Relaxed structures from a DFT study of an adatom of Al on free-standing monolayer 1T-HfSe2

They can include metastable forms and reference structures, such as a clean host or a free molecule. Learned potentials proposed many of the starting structures, and made any amorphous part.

A slab (AlHf36Se72, charge +2, net moment 1 μB), relaxed in r2SCAN+rVV10:
109
Lattice="22.5286 0 0 -11.2643 19.5103 0 0 0 19" pbc="T T F"
Se 1.95 1.128 7.305
Se 20.58 1.128 7.302
Se 11.265 17.262 7.3
Se 5.695 1.127 7.42
Se 16.835 1.127 7.419
Se 0.001 4.318 7.437
Se 3.822 4.37 7.424
Se 18.709 4.371 7.421
Se -1.889 7.588 7.449
Se 1.892 7.588 7.45
Se 0.002 10.838 7.448
Se 9.391 14.017 7.415
Se 13.139 14.017 7.414
Se -5.636 14.079 7.441
Se -1.876 14.091 7.445
Se 1.879 14.091 7.445
Se 5.639 14.079 7.443
Se -7.525 17.354 7.43
Se -3.746 17.355 7.442
Se 3.749 17.355 7.443
Se 7.527 17.354 7.43
Se 9.4 1.105 7.481
Se 13.13 1.105 7.481
Se 11.265 4.348 7.514
Se 7.541 4.354 7.493
Se 14.99 4.354 7.492
Se 5.656 7.588 7.485
Se 9.398 7.581 7.514
Se 13.133 7.581 7.513
Se 16.875 7.588 7.483
Se -3.763 10.832 7.461
Se 3.766 10.832 7.463
Se 7.52 10.817 7.481
Se 11.265 10.803 7.488
Se 15.01 10.817 7.479
Se 0.001 17.356 7.459
Hf -0.001 0.001 8.556
Hf 3.861 0.052 8.896
Hf 18.667 0.055 8.895
Hf 1.975 3.317 8.9
Hf 20.551 3.318 8.898
Hf 9.381 16.138 8.891
Hf 13.149 16.138 8.891
Hf 5.688 3.285 9.04
Hf 16.836 3.287 9.039
Hf -3.771 6.545 9.026
Hf 0.001 6.523 8.983
Hf 3.77 6.545 9.028
Hf -5.629 9.757 9.036
Hf -1.871 9.766 9.006
Hf 1.873 9.767 9.006
Hf 5.63 9.757 9.037
Hf 11.265 12.937 9.033
Hf -7.481 12.972 9.018
Hf -3.742 13.006 9.001
Hf 0.001 13.008 9.007
Hf 3.745 13.008 9.002
Hf 7.483 12.972 9.02
Hf -5.615 16.249 8.973
Hf -1.87 16.25 9
Hf 1.873 16.25 9.001
Hf 5.618 16.251 8.974
Hf -3.711 19.504 9.022
Hf 0 19.508 9.034
Hf 3.711 19.505 9.021
Hf 9.403 3.259 9.072
Hf 13.122 3.26 9.072
Hf 7.523 6.514 9.074
Hf 11.264 6.504 9.092
Hf 15.004 6.516 9.072
Hf 9.384 9.735 9.071
Hf 13.145 9.736 9.069
Se 0.001 2.103 10.426
Se -9.441 18.458 10.422
Se 9.444 18.458 10.422
Se 3.736 2.155 10.51
Se 18.796 2.155 10.508
Se -1.872 5.381 10.53
Se 1.873 5.381 10.531
Se -7.539 15.199 10.522
Se 7.542 15.2 10.523
Se 11.266 15.199 10.502
Se -5.667 18.44 10.525
Se 5.669 18.441 10.524
Se 7.503 2.155 10.598
Se 11.266 2.152 10.62
Se 15.029 2.155 10.598
Se 5.62 5.419 10.601
Se 9.383 5.417 10.637
Se 13.148 5.417 10.637
Se 16.911 5.419 10.6
Se -3.74 8.674 10.587
Se 0.001 8.655 10.561
Se 3.742 8.675 10.588
Se 7.498 8.681 10.621
Se 11.266 8.679 10.635
Se 15.033 8.681 10.62
Se -5.623 11.937 10.583
Se -1.876 11.926 10.566
Se 1.878 11.926 10.566
Se 5.626 11.937 10.584
Se 9.383 11.938 10.595
Se 13.149 11.938 10.594
Se -3.769 15.185 10.554
Se 0.001 15.175 10.564
Se 3.771 15.185 10.554
Se -1.882 18.413 10.583
Se 1.884 18.414 10.583
Al -11.262 19.508 11.7

A slab (AlHf36Se72, charge +2, net moment 1 μB), relaxed in r2SCAN+rVV10:
109
Lattice="22.5286 0 0 -11.2643 19.5103 0 0 0 19" pbc="T T F"
Se 1.898 1.111 7.379
Se 5.645 1.099 7.411
Se 9.384 1.098 7.409
Se 13.127 1.101 7.391
Se 16.884 1.112 7.359
Se 20.658 1.085 7.373
Se 0.035 4.338 7.38
Se 7.515 4.346 7.434
Se 11.255 4.348 7.427
Se 18.747 4.341 7.371
Se 3.809 4.365 7.393
Se 14.966 4.37 7.377
Se -1.875 7.589 7.397
Se 1.898 7.588 7.414
Se 5.645 7.584 7.434
Se 9.387 7.586 7.447
Se 13.13 7.589 7.434
Se 16.879 7.593 7.413
Se -3.757 10.839 7.408
Se 0.002 10.835 7.401
Se 3.766 10.827 7.411
Se 7.518 10.823 7.428
Se 11.262 10.825 7.434
Se 15.01 10.832 7.424
Se 9.392 14.027 7.381
Se -5.632 14.086 7.407
Se -1.88 14.087 7.399
Se 1.877 14.083 7.387
Se 5.642 14.067 7.394
Se 13.139 14.07 7.412
Se -7.506 17.34 7.394
Se -3.755 17.343 7.399
Se -0.005 17.342 7.386
Se 3.755 17.34 7.368
Se 7.531 17.315 7.362
Se 11.256 17.314 7.374
Hf -1.878 3.321 8.821
Hf -11.2 19.473 8.824
Hf 7.449 19.475 8.811
Hf 2.005 3.322 8.878
Hf 16.768 3.323 8.859
Hf 3.738 13.001 8.946
Hf 9.388 16.11 8.865
Hf 1.865 16.249 8.931
Hf 5.604 16.231 8.927
Hf -0.012 19.497 8.943
Hf 3.716 19.498 8.924
Hf 5.686 3.247 9.004
Hf 13.089 3.249 8.988
Hf 9.388 3.253 8.987
Hf -3.766 6.54 8.951
Hf 0.009 6.538 8.955
Hf 3.778 6.548 9.005
Hf 7.519 6.508 9.015
Hf 11.254 6.509 9.011
Hf 14.995 6.549 8.999
Hf 9.386 9.744 9.012
Hf -5.627 9.77 8.968
Hf -1.877 9.766 8.958
Hf 1.873 9.769 8.96
Hf 5.633 9.753 8.987
Hf 13.14 9.753 8.995
Hf -7.492 13.001 8.967
Hf -3.747 13.008 8.966
Hf -0.005 13.007 8.955
Hf 7.48 12.961 8.99
Hf 11.294 12.96 9
Hf -9.357 16.228 8.95
Hf -5.618 16.249 8.955
Hf -1.876 16.25 8.954
Hf -7.469 19.497 8.951
Hf -3.741 19.497 8.957
Se 7.517 2.149 10.546
Se 11.265 2.147 10.536
Se -0.011 2.16 10.512
Se 3.735 2.172 10.502
Se 15.042 2.169 10.481
Se 18.782 2.159 10.503
Se -1.878 5.389 10.475
Se 1.874 5.396 10.504
Se 13.147 5.411 10.543
Se 16.902 5.391 10.494
Se -3.748 8.664 10.523
Se -0.002 8.666 10.522
Se 3.745 8.683 10.549
Se -5.625 11.925 10.532
Se -1.872 11.922 10.521
Se 1.877 11.929 10.517
Se 5.617 11.931 10.539
Se 9.385 11.929 10.545
Se -7.511 15.182 10.522
Se -3.752 15.178 10.52
Se 0.009 15.178 10.508
Se 3.759 15.184 10.498
Se 7.524 15.191 10.485
Se 11.246 15.19 10.496
Se -9.409 18.438 10.475
Se -5.635 18.425 10.519
Se -1.871 18.421 10.515
Se 1.889 18.423 10.496
Se 5.654 18.438 10.453
Se 9.385 18.439 10.505
Se 5.63 5.416 10.552
Se 9.389 5.408 10.561
Se 7.503 8.676 10.561
Se 11.271 8.673 10.563
Se 15.031 8.678 10.552
Se 13.156 11.927 10.552
Al 20.647 1.084 11.641

A slab (AlHf36Se72, net moment 1 μB), relaxed in r2SCAN+rVV10:
109
Lattice="22.5286 0 0 -11.2643 19.5103 0 0 0 19" pbc="T T F"
Se 1.892 1.096 7.113
Se 5.641 1.095 7.142
Se 9.39 1.092 7.147
Se 13.136 1.094 7.145
Se 16.887 1.096 7.113
Se 20.649 1.085 7.114
Se 0.015 4.345 7.114
Se 3.775 4.349 7.126
Se 15.002 4.349 7.137
Se 18.76 4.342 7.106
Se -1.877 7.591 7.134
Se 1.89 7.592 7.144
Se 16.887 7.59 7.147
Se -3.756 10.84 7.143
Se 0.003 10.841 7.139
Se 3.761 10.838 7.15
Se 15.015 10.837 7.145
Se -5.631 14.089 7.14
Se -1.876 14.092 7.143
Se 1.88 14.091 7.142
Se 5.636 14.081 7.145
Se 9.388 14.069 7.134
Se 13.139 14.081 7.144
Se -7.507 17.343 7.132
Se -3.752 17.345 7.136
Se 0.001 17.346 7.142
Se 3.755 17.345 7.128
Se 7.512 17.331 7.113
Se 11.261 17.33 7.106
Se 7.514 4.344 7.157
Se 11.265 4.342 7.153
Se 5.64 7.589 7.157
Se 9.389 7.59 7.167
Se 13.138 7.588 7.157
Se 7.514 10.837 7.153
Se 11.262 10.838 7.158
Hf -1.874 3.286 8.619
Hf 1.935 3.287 8.647
Hf 9.389 16.2 8.647
Hf -11.237 19.499 8.617
Hf 7.488 19.499 8.622
Hf 15.009 0.002 8.686
Hf 5.657 3.251 8.716
Hf 9.392 3.256 8.713
Hf 13.126 3.252 8.717
Hf 16.849 3.283 8.651
Hf -3.758 6.515 8.688
Hf 0.006 6.522 8.684
Hf 3.768 6.525 8.717
Hf 7.517 6.508 8.723
Hf 11.266 6.509 8.726
Hf 15.014 6.523 8.718
Hf -5.629 9.762 8.703
Hf -1.878 9.761 8.697
Hf 1.878 9.765 8.7
Hf 5.637 9.757 8.715
Hf 9.392 9.754 8.725
Hf 13.145 9.757 8.716
Hf -7.502 13.007 8.701
Hf -3.752 13.01 8.701
Hf -0.001 13.01 8.7
Hf 3.751 13.009 8.7
Hf 7.5 12.993 8.717
Hf 11.279 12.991 8.718
Hf -9.379 16.248 8.685
Hf -5.628 16.258 8.694
Hf -1.876 16.259 8.699
Hf 1.877 16.26 8.696
Hf 5.626 16.253 8.685
Hf -7.495 19.507 8.685
Hf -3.749 19.508 8.697
Hf -0.002 19.508 8.7
Se -0.012 2.163 10.241
Se 3.742 2.172 10.241
Se 18.791 2.163 10.239
Se -1.872 5.401 10.229
Se 1.874 5.407 10.243
Se 16.906 5.408 10.248
Se 7.523 15.192 10.25
Se 11.258 15.191 10.245
Se -9.401 18.44 10.225
Se 5.653 18.439 10.228
Se 9.391 18.445 10.238
Se 7.511 2.163 10.273
Se 11.268 2.163 10.269
Se 15.04 2.172 10.252
Se 5.632 5.42 10.269
Se 9.39 5.417 10.279
Se 13.15 5.419 10.272
Se -3.749 8.665 10.26
Se 0 8.665 10.254
Se 3.752 8.675 10.275
Se 7.509 8.676 10.278
Se 11.271 8.676 10.285
Se 15.029 8.676 10.273
Se -5.626 11.928 10.259
Se -1.875 11.924 10.258
Se 1.879 11.927 10.259
Se 5.63 11.93 10.27
Se 9.39 11.931 10.271
Se 13.151 11.931 10.273
Se -7.512 15.184 10.257
Se -3.754 15.179 10.255
Se 0.005 15.179 10.26
Se 3.763 15.183 10.253
Se -5.637 18.43 10.252
Se -1.875 18.427 10.257
Se 1.888 18.432 10.253
Al 20.654 1.088 11.894

A slab (AlHf36Se72, net moment 1 μB), relaxed in r2SCAN+rVV10:
109
Lattice="22.5286 0 0 -11.2643 19.5103 0 0 0 19" pbc="T T F"
Se 20.607 1.114 7.045
Se 1.921 1.118 7.058
Se 5.659 1.107 7.134
Se 16.866 1.107 7.143
Se 0.001 4.341 7.139
Se 3.783 4.357 7.144
Se 18.741 4.356 7.142
Se 9.388 14.053 7.144
Se 13.139 14.055 7.136
Se -7.509 17.344 7.138
Se 7.509 17.345 7.136
Se 11.262 17.292 7.053
Se 9.391 1.096 7.175
Se 13.134 1.095 7.168
Se 7.521 4.346 7.18
Se 11.262 4.343 7.187
Se 15.005 4.346 7.177
Se -1.884 7.593 7.163
Se 1.884 7.591 7.161
Se 5.641 7.59 7.182
Se 9.389 7.586 7.187
Se 13.136 7.587 7.191
Se 16.885 7.591 7.173
Se -3.76 10.838 7.172
Se -0.001 10.841 7.169
Se 3.758 10.837 7.175
Se 7.512 10.829 7.178
Se 11.263 10.825 7.181
Se 15.013 10.831 7.177
Se -5.634 14.084 7.161
Se -1.879 14.092 7.162
Se 1.875 14.092 7.168
Se 5.631 14.083 7.156
Se -0.001 17.35 7.168
Se 3.747 17.35 7.156
Se -3.75 17.35 7.156
Hf 22.526 -0.001 8.436
Hf 20.611 3.276 8.649
Hf 9.381 16.208 8.647
Hf 13.144 16.207 8.648
Hf 3.798 0.023 8.651
Hf 7.524 0 8.724
Hf 11.263 0.002 8.731
Hf 15.001 -0.001 8.723
Hf 18.731 0.024 8.651
Hf 1.917 3.278 8.656
Hf 5.653 3.263 8.729
Hf 9.392 3.253 8.744
Hf 13.134 3.254 8.744
Hf 16.873 3.264 8.727
Hf -3.762 6.518 8.724
Hf -0.002 6.509 8.706
Hf 3.761 6.517 8.73
Hf 7.514 6.505 8.749
Hf 15.012 6.505 8.747
Hf 9.385 9.746 8.748
Hf 13.142 9.745 8.746
Hf -5.633 9.754 8.736
Hf -1.878 9.76 8.724
Hf 1.874 9.758 8.725
Hf 5.63 9.755 8.738
Hf -7.498 12.994 8.725
Hf -3.751 13.009 8.722
Hf -0.002 13.009 8.727
Hf 3.748 13.008 8.724
Hf 7.496 12.993 8.726
Hf 11.265 12.979 8.733
Hf -5.626 16.258 8.701
Hf -1.877 16.26 8.72
Hf 1.873 16.258 8.721
Hf 5.623 16.258 8.699
Hf 11.264 6.501 8.754
Se -0.003 2.109 10.179
Se 3.735 2.154 10.243
Se 18.791 2.155 10.241
Se 11.262 15.196 10.239
Se -5.66 18.433 10.249
Se -9.439 18.454 10.18
Se 9.434 18.452 10.175
Se 7.502 2.161 10.291
Se 11.263 2.161 10.3
Se 15.026 2.16 10.289
Se -1.875 5.388 10.258
Se 1.87 5.39 10.255
Se 5.624 5.414 10.297
Se 9.384 5.416 10.306
Se 13.143 5.416 10.311
Se 16.904 5.414 10.288
Se -3.749 8.667 10.288
Se -0.002 8.658 10.278
Se 3.748 8.669 10.292
Se 7.504 8.674 10.303
Se 11.264 8.673 10.308
Se 15.022 8.673 10.302
Se -5.634 11.93 10.292
Se -1.88 11.923 10.282
Se 1.877 11.923 10.287
Se 5.631 11.931 10.288
Se 9.384 11.932 10.295
Se 13.142 11.93 10.289
Se -7.533 15.194 10.251
Se -3.768 15.181 10.274
Se -0.001 15.177 10.282
Se 3.766 15.182 10.274
Se 7.532 15.195 10.25
Se -1.884 18.423 10.29
Se 1.882 18.422 10.284
Se 5.66 18.433 10.255
Al -11.258 19.505 11.955

A slab (AlHf36Se72, charge +1), relaxed in r2SCAN+rVV10:
109
Lattice="22.5286 0 0 -11.2643 19.5103 0 0 0 19" pbc="T T F"
Se 1.892 1.096 7.093
Se 5.642 1.094 7.123
Se 9.388 1.095 7.133
Se 13.134 1.096 7.124
Se 16.884 1.097 7.09
Se 20.653 1.085 7.086
Se 0.018 4.341 7.09
Se 3.779 4.347 7.115
Se 7.516 4.343 7.145
Se 11.262 4.344 7.148
Se 14.997 4.35 7.119
Se 18.758 4.342 7.091
Se -1.877 7.59 7.106
Se 1.892 7.588 7.116
Se 5.643 7.586 7.138
Se 13.134 7.588 7.147
Se 16.883 7.59 7.123
Se -3.758 10.84 7.116
Se 0.003 10.84 7.11
Se 3.765 10.834 7.119
Se 7.518 10.832 7.138
Se 11.262 10.833 7.146
Se 15.011 10.835 7.133
Se -5.634 14.089 7.118
Se -1.879 14.093 7.114
Se 1.879 14.091 7.109
Se 5.64 14.079 7.114
Se 9.391 14.066 7.115
Se 13.138 14.078 7.125
Se -7.507 17.342 7.11
Se -3.754 17.347 7.118
Se -0.001 17.348 7.116
Se 3.754 17.344 7.104
Se 7.516 17.327 7.089
Se 11.263 17.327 7.092
Se 9.389 7.587 7.156
Hf -1.875 3.284 8.591
Hf 1.934 3.285 8.625
Hf 16.846 3.281 8.628
Hf 9.388 16.195 8.626
Hf -11.238 19.495 8.592
Hf 7.484 19.495 8.589
Hf 3.772 -0.001 8.663
Hf 5.659 3.251 8.7
Hf 9.39 3.254 8.704
Hf 13.122 3.251 8.704
Hf -3.756 6.52 8.661
Hf 0.008 6.522 8.658
Hf 3.768 6.526 8.695
Hf 7.517 6.507 8.714
Hf 11.263 6.507 8.717
Hf 15.013 6.522 8.703
Hf -5.629 9.762 8.679
Hf -1.876 9.762 8.665
Hf 1.877 9.765 8.667
Hf 5.635 9.756 8.691
Hf 9.389 9.752 8.714
Hf 13.143 9.754 8.703
Hf -7.501 13.005 8.68
Hf -3.752 13.009 8.673
Hf -0.003 13.009 8.667
Hf 3.748 13.006 8.666
Hf 7.498 12.988 8.694
Hf 11.28 12.988 8.703
Hf -9.373 16.247 8.663
Hf 5.62 16.247 8.655
Hf -5.627 16.257 8.67
Hf -1.878 16.257 8.673
Hf 1.871 16.255 8.664
Hf -3.749 19.506 8.68
Hf -0.005 19.506 8.679
Hf 3.738 19.506 8.66
Se -0.015 2.161 10.209
Se 3.738 2.169 10.222
Se 15.039 2.166 10.222
Se 18.789 2.16 10.208
Se -1.876 5.4 10.2
Se 1.87 5.407 10.218
Se 16.908 5.405 10.222
Se -3.747 8.666 10.228
Se -0.001 8.667 10.223
Se 3.747 8.677 10.244
Se -5.627 11.926 10.237
Se -1.874 11.922 10.227
Se 1.877 11.925 10.226
Se 5.624 11.93 10.243
Se -7.512 15.183 10.231
Se -3.755 15.176 10.231
Se 0.004 15.175 10.227
Se 3.76 15.18 10.221
Se 7.518 15.19 10.217
Se 11.256 15.192 10.223
Se -9.405 18.438 10.203
Se -5.639 18.427 10.23
Se -1.876 18.423 10.237
Se 1.888 18.425 10.227
Se 5.653 18.435 10.199
Se 9.387 18.445 10.209
Se 7.508 2.159 10.254
Se 11.267 2.158 10.255
Se 5.625 5.417 10.254
Se 9.387 5.416 10.269
Se 13.149 5.417 10.26
Se 7.503 8.676 10.263
Se 11.269 8.676 10.269
Se 15.03 8.676 10.255
Se 9.386 11.932 10.254
Se 13.15 11.931 10.255
Al 20.649 1.086 11.914

A slab (AlHf36Se72, charge +1), relaxed in r2SCAN+rVV10:
109
Lattice="22.5286 0 0 -11.2643 19.5103 0 0 0 19" pbc="T T F"
Se 1.922 1.111 7.029
Se 20.607 1.109 7.028
Se 11.264 17.29 7.03
Se 5.663 1.107 7.116
Se 9.392 1.097 7.148
Se 13.136 1.094 7.145
Se 16.868 1.103 7.113
Se 0.002 4.335 7.111
Se 3.789 4.354 7.12
Se 18.743 4.352 7.113
Se -1.883 7.59 7.127
Se 1.888 7.589 7.133
Se 16.884 7.589 7.145
Se -3.76 10.836 7.137
Se 0.002 10.839 7.133
Se 3.764 10.834 7.145
Se 15.011 10.829 7.148
Se -5.635 14.084 7.127
Se -1.877 14.091 7.131
Se 1.879 14.089 7.133
Se 5.636 14.081 7.132
Se 9.389 14.054 7.12
Se 13.138 14.054 7.117
Se -7.511 17.344 7.109
Se -3.75 17.349 7.127
Se 0 17.349 7.136
Se 3.751 17.347 7.127
Se 7.512 17.342 7.111
Se 7.524 4.348 7.161
Se 11.263 4.344 7.167
Se 15.005 4.344 7.151
Se 5.646 7.589 7.159
Se 9.39 7.586 7.176
Se 13.134 7.586 7.167
Se 7.516 10.827 7.158
Se 11.261 10.822 7.161
Hf 0.001 -0.001 8.411
Hf 3.8 0.023 8.621
Hf 18.729 0.02 8.621
Hf 1.919 3.282 8.623
Hf 20.612 3.279 8.62
Hf 9.383 16.207 8.624
Hf 13.146 16.207 8.621
Hf 7.529 -0.001 8.694
Hf 11.265 0 8.701
Hf 5.658 3.267 8.708
Hf 9.396 3.256 8.725
Hf 13.135 3.255 8.719
Hf 16.873 3.265 8.699
Hf -3.76 6.52 8.692
Hf 0.001 6.515 8.671
Hf 3.763 6.522 8.703
Hf 7.518 6.508 8.734
Hf 11.266 6.504 8.738
Hf 15.014 6.508 8.719
Hf 9.386 9.747 8.733
Hf 13.144 9.746 8.725
Hf -5.631 9.755 8.702
Hf -1.876 9.76 8.687
Hf 1.876 9.761 8.692
Hf 5.632 9.756 8.715
Hf -7.496 12.992 8.694
Hf -3.75 13.007 8.687
Hf -0.001 13.007 8.69
Hf 3.749 13.006 8.691
Hf 7.497 12.992 8.701
Hf 11.265 12.976 8.708
Hf -5.624 16.255 8.669
Hf -1.875 16.256 8.686
Hf 1.873 16.254 8.686
Hf 5.623 16.254 8.671
Hf 3.735 19.507 8.691
Se -0.001 2.112 10.149
Se -9.434 18.455 10.149
Se 9.435 18.456 10.15
Se 3.735 2.156 10.213
Se 18.792 2.158 10.209
Se -1.872 5.394 10.219
Se 1.869 5.393 10.224
Se -0.001 8.661 10.243
Se -1.878 11.923 10.247
Se -7.528 15.194 10.22
Se -3.764 15.181 10.24
Se 0 15.176 10.246
Se 3.763 15.182 10.242
Se 7.529 15.196 10.224
Se 11.266 15.199 10.213
Se -5.657 18.434 10.22
Se 5.657 18.435 10.22
Se 7.504 2.159 10.264
Se 11.267 2.159 10.273
Se 15.027 2.161 10.258
Se 5.621 5.415 10.27
Se 9.386 5.416 10.29
Se 13.149 5.416 10.282
Se 16.907 5.417 10.259
Se -3.748 8.67 10.253
Se 3.745 8.67 10.263
Se 7.503 8.676 10.286
Se 11.268 8.675 10.29
Se 15.028 8.674 10.273
Se -5.629 11.93 10.254
Se 1.876 11.924 10.25
Se 5.629 11.933 10.263
Se 9.386 11.935 10.27
Se 13.147 11.933 10.264
Se -1.881 18.421 10.253
Se 1.883 18.422 10.253
Al 0 0.001 11.972

A slab (AlHf36Se72, charge +2, net moment 1 μB), relaxed in HSE06:
109
Lattice="22.623 0 0 -11.3115 19.5921 0 0 0 19" pbc="T T F"
Se 1.963 1.132 7.298
Se 20.661 1.134 7.299
Se 11.313 17.327 7.295
Se 5.72 1.131 7.416
Se 16.905 1.131 7.417
Se -0.001 4.331 7.437
Se 3.839 4.388 7.416
Se 18.785 4.388 7.419
Se -1.898 7.618 7.445
Se 1.897 7.618 7.443
Se 0 10.884 7.441
Se -5.661 14.14 7.441
Se 5.662 14.141 7.439
Se 9.431 14.075 7.411
Se 13.193 14.074 7.412
Se -1.885 14.151 7.44
Se 1.885 14.151 7.44
Se -7.561 17.428 7.436
Se -3.764 17.427 7.442
Se 3.765 17.428 7.442
Se 7.561 17.429 7.434
Se 9.439 1.108 7.476
Se 13.185 1.108 7.477
Se 7.572 4.371 7.485
Se 11.312 4.364 7.506
Se 15.052 4.371 7.487
Se 5.678 7.619 7.475
Se 9.436 7.613 7.503
Se 13.188 7.612 7.505
Se 16.945 7.619 7.477
Se 11.312 10.849 7.481
Se -3.78 10.879 7.456
Se 3.78 10.879 7.454
Se 7.551 10.864 7.472
Se 15.073 10.864 7.474
Se 0 17.428 7.455
Hf -0.002 0 8.547
Hf 3.882 0.059 8.894
Hf 18.743 0.059 8.896
Hf 1.991 3.33 8.895
Hf 20.632 3.332 8.898
Hf 9.423 16.202 8.891
Hf 13.201 16.199 8.892
Hf 5.719 3.302 9.034
Hf 16.903 3.302 9.037
Hf 0 6.547 8.979
Hf -3.788 6.573 9.023
Hf 3.787 6.573 9.02
Hf -5.652 9.798 9.029
Hf -1.879 9.806 9
Hf 1.88 9.806 8.999
Hf 5.652 9.798 9.027
Hf -7.512 13.025 9.017
Hf 7.512 13.026 9.015
Hf 11.311 12.987 9.03
Hf -3.758 13.062 8.998
Hf 0 13.062 9.002
Hf 3.759 13.062 8.997
Hf -5.641 16.318 8.975
Hf -1.879 16.317 8.998
Hf 1.88 16.317 8.998
Hf 5.642 16.319 8.975
Hf -3.725 19.585 9.02
Hf 0 19.589 9.03
Hf 3.725 19.586 9.02
Hf 9.445 3.272 9.066
Hf 13.177 3.273 9.068
Hf 7.556 6.543 9.064
Hf 11.311 6.531 9.083
Hf 15.066 6.543 9.067
Hf 9.422 9.776 9.062
Hf 13.2 9.776 9.063
Se 0.001 2.101 10.417
Se -9.49 18.539 10.414
Se 9.492 18.54 10.415
Se 3.753 2.167 10.507
Se 18.871 2.166 10.51
Se -1.881 5.403 10.529
Se 1.883 5.403 10.526
Se -7.573 15.26 10.523
Se 7.574 15.261 10.522
Se 11.311 15.259 10.504
Se -5.69 18.52 10.525
Se 5.692 18.52 10.526
Se 7.535 2.166 10.595
Se 11.311 2.161 10.617
Se 15.088 2.165 10.597
Se 5.644 5.443 10.594
Se 9.422 5.44 10.63
Se 13.201 5.44 10.631
Se 16.979 5.443 10.598
Se -3.757 8.711 10.583
Se 0.001 8.691 10.555
Se 3.758 8.711 10.581
Se 7.528 8.716 10.613
Se 11.311 8.714 10.628
Se 15.095 8.717 10.615
Se -5.647 11.984 10.58
Se -1.884 11.975 10.562
Se 1.885 11.974 10.561
Se 5.648 11.984 10.579
Se 9.42 11.984 10.59
Se 13.202 11.984 10.591
Se -3.785 15.247 10.553
Se 0 15.238 10.561
Se 3.785 15.247 10.553
Se -1.89 18.49 10.582
Se 1.89 18.491 10.582
Al -11.306 19.588 11.704

A slab (AlHf36Se72, charge +2, net moment 1 μB), relaxed in HSE06:
109
Lattice="22.623 0 0 -11.3115 19.5921 0 0 0 19" pbc="T T F"
Se 1.899 1.121 7.373
Se 5.668 1.111 7.406
Se 9.424 1.106 7.411
Se 13.181 1.105 7.396
Se 16.951 1.115 7.361
Se 20.738 1.092 7.368
Se 18.824 4.349 7.36
Se 0.034 4.352 7.373
Se 3.829 4.387 7.388
Se 7.545 4.365 7.435
Se 11.298 4.362 7.423
Se 15.021 4.382 7.362
Se -1.88 7.617 7.369
Se 1.909 7.619 7.403
Se 5.667 7.617 7.43
Se 9.419 7.615 7.435
Se 13.177 7.615 7.403
Se 16.948 7.617 7.375
Se -3.769 10.885 7.361
Se 0.008 10.885 7.376
Se 3.782 10.876 7.402
Se 7.541 10.871 7.414
Se 11.298 10.872 7.399
Se 15.069 10.877 7.371
Se 5.66 14.133 7.387
Se 9.42 14.089 7.355
Se 13.186 14.137 7.37
Se -5.655 14.154 7.36
Se -1.881 14.156 7.37
Se 1.887 14.15 7.377
Se -7.541 17.425 7.367
Se -3.767 17.427 7.379
Se -0.001 17.423 7.382
Se 3.768 17.418 7.372
Se 7.554 17.394 7.358
Se 11.292 17.398 7.357
Hf -1.887 3.336 8.822
Hf 16.83 3.345 8.85
Hf 9.425 16.171 8.846
Hf -11.253 19.559 8.82
Hf 7.479 19.559 8.815
Hf 2.021 3.345 8.87
Hf -3.782 6.57 8.921
Hf 0.009 6.57 8.938
Hf -5.652 9.814 8.915
Hf -1.886 9.812 8.922
Hf 1.879 9.814 8.945
Hf -7.524 13.058 8.912
Hf -3.765 13.066 8.92
Hf -0.007 13.066 8.934
Hf 3.751 13.058 8.939
Hf -9.399 16.3 8.917
Hf -5.644 16.321 8.921
Hf -1.886 16.321 8.937
Hf 1.872 16.321 8.932
Hf 5.626 16.3 8.927
Hf -7.504 19.582 8.938
Hf -0.013 19.58 8.949
Hf 3.731 19.582 8.932
Hf 5.712 3.263 9.007
Hf 9.426 3.268 8.991
Hf 13.14 3.264 8.988
Hf 7.55 6.538 9.014
Hf 11.3 6.538 8.998
Hf 3.795 6.582 9.003
Hf 15.055 6.581 8.97
Hf 5.656 9.796 8.981
Hf 9.425 9.786 8.992
Hf 13.194 9.796 8.951
Hf 7.509 13.016 8.977
Hf 11.341 13.015 8.964
Hf -3.759 19.58 8.952
Se -0.021 2.167 10.511
Se 3.745 2.181 10.498
Se 7.546 2.158 10.55
Se 11.312 2.161 10.542
Se 15.106 2.186 10.482
Se 18.864 2.169 10.504
Se -1.892 5.422 10.46
Se 1.877 5.422 10.497
Se 13.204 5.446 10.53
Se 16.969 5.424 10.473
Se -3.772 8.708 10.484
Se -0.011 8.708 10.5
Se 3.756 8.726 10.543
Se 11.324 8.72 10.538
Se 15.095 8.725 10.51
Se -5.654 11.977 10.48
Se -1.891 11.972 10.487
Se 1.877 11.98 10.505
Se 5.641 11.984 10.531
Se 9.43 11.983 10.522
Se 13.215 11.98 10.507
Se -7.545 15.239 10.481
Se -3.777 15.236 10.488
Se 0 15.239 10.496
Se 3.773 15.246 10.498
Se 7.56 15.255 10.476
Se 11.294 15.252 10.468
Se -9.451 18.509 10.458
Se -5.665 18.495 10.502
Se -1.885 18.494 10.512
Se 1.894 18.501 10.503
Se 5.678 18.516 10.458
Se 9.423 18.521 10.502
Se 5.652 5.443 10.553
Se 9.431 5.439 10.559
Se 7.537 8.72 10.553
Al 20.729 1.085 11.645
